Relaxed crystal structures

CdSnSiO5 (C2/c), relaxed in HSE06:
{"group": "C2/c", "cell": {"a": 6.867, "b": 8.669, "c": 7.313, "beta": 114.89}, "sites": [["Cd", "4e", 0, 0.3336, 0.25], ["Si", "4e", 0, 0.6758, 0.25], ["Sn", "4a", 0, 0, 0], ["O", "4e", 0, 0.0891, 0.25], ["O", "8f", 0.098, 0.2166, 0.6255], ["O", "8f", 0.1784, 0.4444, 0.9027]]}

CdGeSiO5 (C2/c), relaxed in HSE06:
{"group": "C2/c", "cell": {"a": 6.564, "b": 8.459, "c": 6.865, "beta": 114.69}, "sites": [["Cd", "4e", 0, 0.3287, 0.25], ["Si", "4e", 0, 0.6802, 0.25], ["Ge", "4a", 0, 0, 0], ["O", "4e", 0, 0.0727, 0.25], ["O", "8f", 0.0956, 0.2084, 0.6123], ["O", "8f", 0.1911, 0.4406, 0.9078]]}

GaAlGeO5 (C2/m), relaxed in HSE06:
{"group": "C2/m", "cell": {"a": 12.05, "b": 2.919, "c": 9.998, "beta": 91.2}, "sites": [["Al", "4i", 0.18, 0, 0.8981], ["Ga", "4i", 0.5594, 0, 0.1645], ["Ge", "4i", 0.2318, 0, 0.3766], ["O", "4i", 0.6659, 0, 0.0294], ["O", "4i", 0.9723, 0, 0.1422], ["O", "4i", 0.634, 0, 0.3266], ["O", "4i", 0.2912, 0, 0.2107], ["O", "4i", 0.8185, 0, 0.4431]]}

GaAlSnO5 (C2/m), relaxed in HSE06:
{"group": "C2/m", "cell": {"a": 11.848, "b": 3.062, "c": 10.657, "beta": 91.71}, "sites": [["Al", "4i", 0.1809, 0, 0.9036], ["Ga", "4i", 0.5563, 0, 0.1537], ["Sn", "4i", 0.2312, 0, 0.3694], ["O", "4i", 0.6662, 0, 0.03], ["O", "4i", 0.9738, 0, 0.132], ["O", "4i", 0.6242, 0, 0.3114], ["O", "4i", 0.2954, 0, 0.1964], ["O", "4i", 0.8255, 0, 0.4435]]}

ZnGeSiO5 (C2/c), relaxed in HSE06:
{"group": "C2/c", "cell": {"a": 7.083, "b": 7.952, "c": 6.943, "beta": 118.51}, "sites": [["Zn", "4e", 0, 0.3118, 0.25], ["Ge", "4a", 0, 0, 0], ["Si", "4e", 0, 0.6515, 0.25], ["O", "4e", 0, 0.0724, 0.25], ["O", "8f", 0.0189, 0.2334, 0.5673], ["O", "8f", 0.1946, 0.4875, 0.8569]]}

MgGeSiO5 (C2/c), relaxed in HSE06:
{"group": "C2/c", "cell": {"a": 7.009, "b": 8.024, "c": 6.834, "beta": 117.84}, "sites": [["Mg", "4e", 0, 0.3116, 0.25], ["Si", "4e", 0, 0.6499, 0.25], ["Ge", "4a", 0, 0, 0], ["O", "4e", 0, 0.0702, 0.25], ["O", "8f", 0.0242, 0.2364, 0.5654], ["O", "8f", 0.1942, 0.4873, 0.8595]]}

ZnSnGeO5 (C2/c), relaxed in HSE06:
{"group": "C2/c", "cell": {"a": 7.644, "b": 8.34, "c": 7.478, "beta": 119.35}, "sites": [["Zn", "4e", 0, 0.3115, 0.25], ["Sn", "4a", 0, 0, 0], ["Ge", "4e", 0, 0.6449, 0.25], ["O", "4e", 0, 0.0846, 0.25], ["O", "8f", 0.0003, 0.2421, 0.5549], ["O", "8f", 0.1898, 0.504, 0.8451]]}

ZnGaO(AsO4) (C2/c), relaxed in r2SCAN:
{"group": "C2/c", "cell": {"a": 7.449, "b": 8.217, "c": 7.041, "beta": 117.97}, "sites": [["Zn", "4e", 0, 0.3012, 0.25], ["Ga", "4a", 0, 0, 0], ["As", "4e", 0, 0.6378, 0.25], ["O", "4e", 0, 0.0726, 0.25], ["O", "8f", 0.0038, 0.2458, 0.5553], ["O", "8f", 0.1898, 0.5033, 0.8482]]}

MgSnGeO5 (C2/c), relaxed in r2SCAN:
{"group": "C2/c", "cell": {"a": 7.582, "b": 8.447, "c": 7.333, "beta": 118.57}, "sites": [["Mg", "4e", 0, 0.3129, 0.25], ["Sn", "4a", 0, 0, 0], ["Ge", "4e", 0, 0.643, 0.25], ["O", "4e", 0, 0.0839, 0.25], ["O", "8f", 0.0057, 0.2456, 0.5516], ["O", "8f", 0.1901, 0.5036, 0.8479]]}

GaAlGeO5 (C2/c), relaxed in HSE06:
{"group": "C2/c", "cell": {"a": 7.292, "b": 7.875, "c": 6.964, "beta": 118.37}, "sites": [["Ga", "4e", 0, 0.2979, 0.25], ["Al", "4a", 0, 0, 0], ["Ge", "4e", 0, 0.6394, 0.25], ["O", "4e", 0, 0.0677, 0.25], ["O", "8f", -0.0106, 0.2405, 0.5362], ["O", "8f", 0.195, 0.5206, 0.8443]]}

MgSnGeO5 (C2/c), relaxed in HSE06:
{"group": "C2/c", "cell": {"a": 7.589, "b": 8.425, "c": 7.335, "beta": 118.57}, "sites": [["Mg", "4e", 0, 0.3129, 0.25], ["Sn", "4a", 0, 0, 0], ["Ge", "4e", 0, 0.6431, 0.25], ["O", "4e", 0, 0.0835, 0.25], ["O", "8f", 0.0054, 0.245, 0.5522], ["O", "8f", 0.19, 0.5032, 0.8477]]}

CdGeSiO5 (P21), relaxed in HSE06:
{"group": "P2_1", "cell": {"a": 8.255, "b": 4.898, "c": 6.394, "beta": 109.55}, "sites": [["Cd", "2a", 0.8236, 0.335, 0.4693], ["Si", "2a", 0.0789, 0.252, 0.1345], ["Ge", "2a", 0.4783, 0.1506, 0.1485], ["O", "2a", 0.277, 1.1831, 0.1776], ["O", "2a", 0.0379, 0.577, 0.0844], ["O", "2a", 0.5631, 0.4676, 0.1006], ["O", "2a", 1.0307, 1.1659, 0.3491], ["O", "2a", 0.6333, 1.0374, 0.3818]]}

CdGeSiO5 (C2/c), relaxed in HSE06:
{"group": "C2/c", "cell": {"a": 6.481, "b": 8.499, "c": 6.762, "beta": 114.21}, "sites": [["Cd", "4e", 0, 0.3213, 0.25], ["Ge", "4e", 0, 0.6829, 0.25], ["Si", "4a", 0, 0, 0], ["O", "4e", 0, 0.0569, 0.25], ["O", "8f", 0.0929, 0.1989, 0.5921], ["O", "8f", 0.2043, 0.4476, 0.9157]]}
